Relaxed structures: I4/m Ba2CaWO6(110) on Pm-3m BaSnO3(100)

1 cell of Ba2CaWO6(110) on 2 of BaSnO3(100), with [1-1-1] along [011]; the film is strained by −1.6% and −1.6% in the plane and +1.0% along its normal. The learned potential PET-MAD placed the film on the substrate, for up to three pairs of terminations. DFT then relaxed up to 6 Å on each side of the interface, with the rest of the substrate held and the rest of the film rigid, and the same atoms of each slab alone.

The interface (20 Ba, 5 Ca, 60 O, 10 Sn and 5 W atoms), relaxed in r2SCAN+rVV10:
100
Lattice="4.1233 4.1233 0 -4.1233 4.1233 0 0 0 53.76" pbc="T T F"
O 2.059 2.06 6.998
O 2.059 6.183 6.998
Ba -4.122 4.122 7.122
Ba 0.001 4.122 7.122
Sn -2.063 6.183 9.037
Sn 2.061 6.183 9.037
O 0 2.06 9.059
O -2.061 4.122 9.059
O 2.062 4.122 9.059
O 0 6.183 9.059
O -2.063 2.062 11.108
O 2.061 2.062 11.108
Ba -0.003 4.12 11.137
Ba 4.121 4.12 11.137
Sn -2.062 2.062 13.171
O 0 2.062 13.171
Sn 2.062 2.062 13.171
O -2.062 4.123 13.171
O 2.062 4.123 13.171
O 0 6.185 13.171
Ba 0 0 15.233
O -2.062 2.062 15.233
O 2.062 2.062 15.233
Ba 0 4.123 15.233
Sn -2.062 2.062 17.295
O 0 2.062 17.295
Sn 2.062 2.062 17.295
O -2.062 4.123 17.295
O 2.062 4.123 17.295
O 0 6.185 17.295
Ba 0 0 19.356
O -2.062 2.062 19.356
O 2.062 2.062 19.356
Ba 0 4.123 19.356
Sn -2.062 2.062 21.414
O -0.002 2.066 21.416
Sn 2.062 2.062 21.415
O -2.065 4.122 21.414
O 2.067 4.127 21.414
O 0.003 6.181 21.411
Ba 0 0.001 23.474
Ba -0.001 4.124 23.475
O -2.055 6.184 23.461
O 2.057 6.186 23.483
O 0.021 2.037 25.529
Sn -2.061 2.063 25.531
Sn 2.061 2.063 25.527
O -2.036 4.145 25.54
O 2.038 4.104 25.538
O -0.02 6.21 25.549
O -2.047 2.062 27.511
Ba 0.001 0.002 27.59
Ba 0 4.122 27.591
O 2.046 2.066 27.691
Ca -2.061 2.064 29.692
O 0.176 2.233 29.741
O 2.231 3.952 29.718
O -2.233 4.299 29.715
O -0.172 6.015 29.689
W -2.057 6.187 29.721
O -2.028 6.184 31.63
Ba 0.003 0.008 31.821
Ba 0.004 4.128 31.819
O 2.014 6.192 32
W -2.059 2.067 33.926
O -0.155 2.065 33.873
Ca 2.064 2.067 33.927
O -2.059 3.971 33.93
O 2.061 4.286 33.926
O 0.16 6.189 33.98
O -2.009 2.064 35.86
Ba 0.002 0.004 36.042
Ba 0.002 4.128 36.042
O 2.013 2.07 36.224
O -0.155 6.188 38.104
Ca -2.059 2.067 38.157
O 0.16 2.066 38.211
W 2.064 2.067 38.157
O 2.064 3.971 38.161
O -2.063 4.286 38.157
O -2.009 6.187 40.091
Ba 0.002 0.005 40.273
Ba 0.002 4.127 40.273
O 2.013 6.193 40.455
O -0.155 2.065 42.335
Ca 2.065 2.065 42.301
W -2.059 2.064 42.415
O -2.056 3.969 42.397
O 2.062 4.285 42.376
O 0.161 6.191 42.444
O -2.012 2.053 44.353
O 2.019 2.084 44.529
Ba -4.117 4.123 44.542
Ba 0.004 4.132 44.541
W 2.063 2.067 46.34
O -2.049 4.327 46.543
O -0.19 6.181 46.515
O 0.216 2.064 46.602
O 2.082 3.92 46.584
Ca -2.052 2.063 46.767

The strained slab of I4/m Ba2CaWO6(110) alone (10 Ba, 5 Ca, 30 O and 5 W atoms), relaxed in r2SCAN+rVV10:
50
Lattice="4.1233 4.1233 0 -4.1233 4.1233 0 0 0 33.6" pbc="T T F"
O -1.721 2.04 7.116
Ba -0.09 4.007 7.387
Ba 4.038 4.194 7.384
O 1.986 2.1 7.477
O -0.186 5.823 9.347
O 2.399 3.94 9.447
O -2.413 4.292 9.388
W -2.065 6.178 9.406
Ca 2.041 6.176 9.36
O 0.174 2.387 9.511
O -1.993 6.151 11.345
Ba 0.003 0.015 11.576
Ba 0.002 4.135 11.581
O 2.008 6.194 11.721
O -0.156 2.066 13.598
W -2.059 2.068 13.652
Ca 2.064 2.068 13.652
O -2.06 3.972 13.656
O 2.06 4.288 13.651
O 0.16 6.191 13.706
O -2.009 2.065 15.586
Ba 0.002 0.005 15.768
Ba 0.001 4.13 15.768
O 2.013 2.072 15.95
O -0.156 6.19 17.829
Ca -2.059 2.068 17.883
O 0.16 2.068 17.936
W 2.064 2.068 17.883
O 2.064 3.972 17.887
O -2.063 4.288 17.882
O -2.009 6.189 19.817
Ba 0.001 0.007 19.999
Ba 0.002 4.129 19.999
O 2.013 6.195 20.181
Ca 2.065 2.067 22.027
W -2.059 2.066 22.14
O -0.156 2.066 22.06
O -2.056 3.971 22.123
O 2.062 4.286 22.102
O 0.16 6.193 22.169
O -2.012 2.055 24.079
O 2.018 2.086 24.254
Ba -4.117 4.124 24.267
Ba 0.003 4.133 24.266
W 2.062 2.069 26.066
O -0.19 6.183 26.241
O 0.216 2.066 26.327
O 2.081 3.921 26.309
O -2.049 4.329 26.268
Ca -2.052 2.065 26.492

The interface (20 Ba, 5 Ca, 60 O, 10 Sn and 5 W atoms), relaxed in r2SCAN+rVV10:
100
Lattice="4.1233 4.1233 0 -4.1233 4.1233 0 0 0 53.76" pbc="T T F"
O -0.001 2.059 6.939
O -2.059 4.122 6.938
O 2.064 4.122 6.938
O -0.001 6.182 6.939
Sn 2.06 2.06 6.957
Sn 2.06 6.184 6.957
Ba -0.002 4.12 8.93
Ba -0.002 8.243 8.93
O -2.062 6.184 8.983
O 2.062 6.184 8.983
O 0.001 2.061 11.039
O -2.059 4.122 11.04
O 2.064 4.122 11.04
Sn -2.061 6.183 11.045
O 0.001 6.184 11.039
Sn 2.062 6.183 11.045
Ba 0 0 13.1
O -2.062 2.062 13.1
O 2.062 2.062 13.1
Ba 0 4.123 13.1
Sn -2.062 2.062 15.161
O 0 2.062 15.161
Sn 2.062 2.062 15.161
O -2.062 4.123 15.161
O 2.062 4.123 15.161
O 0 6.185 15.161
Ba 0 0 17.223
O -2.062 2.062 17.223
O 2.062 2.062 17.223
Ba 0 4.123 17.223
Sn -2.062 2.062 19.285
O 0 2.062 19.285
Sn 2.062 2.062 19.285
O -2.062 4.123 19.285
O 2.062 4.123 19.285
O 0 6.185 19.285
O -2.058 2.064 21.332
Ba -0.001 4.123 21.342
Ba 4.123 4.123 21.343
O 2.059 2.061 21.352
Sn -2.062 2.062 23.398
O -0.02 2.088 23.414
Sn 2.062 2.062 23.403
O -2.088 4.103 23.411
O 2.088 4.144 23.405
O 0.021 6.159 23.401
O -2.054 6.19 25.384
Ba -0.001 4.123 25.456
Ba 4.122 4.123 25.455
O 2.051 6.183 25.562
O -0.178 1.842 27.571
W -2.061 2.064 27.594
Ca 2.06 2.064 27.568
O -1.844 3.948 27.579
O 1.841 4.302 27.592
O 0.176 6.404 27.6
O -2.044 2.071 29.505
Ba -0.002 0.003 29.683
Ba -0.001 4.124 29.682
O 2.027 2.066 29.886
Ca -2.067 2.07 31.817
W 2.06 2.068 31.814
O 0.165 2.345 31.848
O 2.335 3.963 31.805
O -2.345 4.299 31.819
O -0.172 5.911 31.775
O -2.02 6.196 33.748
Ba -0.009 0.015 33.931
Ba -0.009 4.136 33.93
O 2.002 6.203 34.112
W -2.07 2.076 36.045
O -0.166 2.074 35.992
Ca 2.053 2.076 36.046
O -2.07 3.98 36.049
O 2.05 4.296 36.045
O 0.149 6.199 36.099
O -2.02 2.073 37.979
Ba -0.009 0.013 38.161
Ba -0.009 4.138 38.161
O 2.002 2.08 38.343
O -0.166 6.197 40.223
Ca -2.07 2.076 40.276
O 0.149 2.075 40.33
W 2.053 2.076 40.276
O 2.053 3.98 40.28
O -2.073 4.296 40.276
O -2.013 6.198 42.205
Ba -0.006 0.006 42.346
Ba -0.008 4.127 42.351
O 1.983 6.246 42.584
O -0.179 1.752 44.417
W -2.064 2.094 44.523
O -1.717 3.976 44.547
O 1.718 4.329 44.482
Ca 2.078 2.095 44.568
O 0.181 6.565 44.593
Ba 0.082 0.162 46.546
O -1.982 2.041 46.452
Ba 0.092 4.084 46.544
O 1.705 2.108 46.82

The strained slab of I4/m Ba2CaWO6(110) alone (10 Ba, 5 Ca, 30 O and 5 W atoms), relaxed in r2SCAN+rVV10:
50
Lattice="4.1233 4.1233 0 -4.1233 4.1233 0 0 0 33.6" pbc="T T F"
Ca 2.056 2.066 7.095
O -0.211 1.974 7.281
O -1.982 3.922 7.302
O 1.967 4.33 7.32
O 0.2 6.273 7.328
W -2.06 2.067 7.534
O -2.038 2.076 9.341
Ba -0.002 4.131 9.319
Ba 4.121 4.125 9.321
O 2.029 2.066 9.524
O -0.174 5.912 11.449
W 2.059 2.07 11.471
O 0.167 2.347 11.522
O 2.336 3.962 11.48
O -2.347 4.302 11.494
Ca -2.068 2.071 11.58
O -2.022 6.198 13.43
Ba -0.011 0.016 13.613
Ba -0.011 4.138 13.612
O 2 6.204 13.794
W -2.072 2.078 15.727
O -0.168 2.076 15.674
Ca 2.051 2.078 15.728
O -2.072 3.982 15.732
O 2.048 4.297 15.727
O 0.147 6.2 15.781
O -2.022 2.075 17.661
Ba -0.011 0.015 17.843
Ba -0.011 4.139 17.844
O 2 2.081 18.026
O -0.168 6.199 19.905
Ca -2.072 2.078 19.959
O 0.147 2.077 20.012
W 2.051 2.078 19.959
O 2.051 3.982 19.962
O -2.075 4.297 19.958
O -2.015 6.2 21.887
Ba -0.01 4.128 22.033
Ba 4.115 4.131 22.028
O 1.981 6.248 22.267
O -0.181 1.754 24.099
W -2.067 2.096 24.205
O -1.72 3.978 24.229
O 1.716 4.331 24.165
Ca 2.076 2.097 24.25
O 0.179 6.566 24.275
O -1.984 2.042 26.134
Ba 0.08 0.164 26.228
Ba 0.09 4.086 26.226
O 1.703 2.11 26.502

The interface (20 Ba, 5 Ca, 60 O, 10 Sn and 5 W atoms), relaxed in r2SCAN+rVV10:
100
Lattice="4.1233 4.1233 0 -4.1233 4.1233 0 0 0 53.76" pbc="T T F"
O 2.059 2.06 6.786
O 2.059 6.183 6.786
Ba -4.122 4.122 6.91
Ba 0.001 4.122 6.91
O 0 2.06 8.846
O -2.061 4.122 8.847
O 2.062 4.122 8.847
Sn -2.063 6.183 8.825
O 0 6.183 8.846
Sn 2.061 6.183 8.825
O -2.063 2.062 10.896
O 2.061 2.062 10.896
Ba -0.003 4.12 10.925
Ba 4.121 4.12 10.925
Sn -2.062 2.062 12.959
O 0 2.062 12.959
Sn 2.062 2.062 12.959
O -2.062 4.123 12.959
O 2.062 4.123 12.959
O 0 6.185 12.959
Ba 0 0 15.021
O -2.062 2.062 15.021
O 2.062 2.062 15.021
Ba 0 4.123 15.021
Sn -2.062 2.062 17.082
O 0 2.062 17.082
Sn 2.062 2.062 17.082
O -2.062 4.123 17.082
O 2.062 4.123 17.082
O 0 6.185 17.082
Ba 0 0 19.144
O -2.062 2.062 19.144
O 2.062 2.062 19.144
Ba 0 4.123 19.144
O -2.058 4.124 21.185
O 2.058 4.123 21.186
Sn -2.052 6.185 21.2
O 0 6.189 21.169
Sn 2.052 6.185 21.2
O 0 2.059 21.268
Ba 0 0.016 23.281
Ba -0.001 4.107 23.282
O -1.962 6.184 23.259
O 1.962 6.187 23.26
O -2.063 4.123 25.131
O 2.063 4.123 25.125
Sn -2.053 2.061 25.292
Sn 2.053 2.062 25.294
O 0 2.063 25.382
O -0.001 6.185 25.687
O -1.879 6.196 27.43
O 1.881 6.176 27.42
Ca -0.001 2.062 27.702
W 0.003 6.185 27.785
O -0.012 4.335 28.043
O 0.008 8.036 28.042
O 0.025 6.186 29.704
Ba -2.063 4.119 29.845
Ba 2.061 4.121 29.85
O -0.037 2.066 30.033
O -2.23 5.936 31.903
W -0.001 2.066 31.97
O -1.897 2.32 31.984
O 0.252 3.959 31.997
O 3.865 4.298 32.005
Ca -0.004 6.19 31.987
O 0.045 2.068 33.907
Ba -2.068 4.132 34.089
Ba 2.055 4.133 34.089
O -0.057 6.198 34.271
Ca -0.005 2.071 36.204
O -0.009 4.291 36.204
W -0.006 6.195 36.204
O 1.898 6.193 36.151
O -0.006 8.099 36.208
O -1.91 6.194 36.258
O 0.045 6.192 38.138
Ba -2.068 4.133 38.32
Ba 2.055 4.132 38.32
O -0.057 2.075 38.502
O -0.009 0.168 40.435
W -0.006 2.071 40.435
O 1.898 2.069 40.382
O -0.006 3.975 40.439
Ca -0.005 6.195 40.435
O -1.91 2.071 40.489
O 0.051 2.07 42.364
Ba -2.067 4.122 42.51
Ba 2.058 4.125 42.505
O -0.075 6.241 42.743
O -0.341 4.324 44.641
O 1.885 5.871 44.576
Ca 0.019 2.091 44.727
O -3.776 3.971 44.705
W 0 6.213 44.682
O 2.246 2.437 44.751
O 0.083 6.16 46.611
Ba -1.967 4.08 46.703
Ba 2.146 4.281 46.705
O -0.354 2.104 46.979
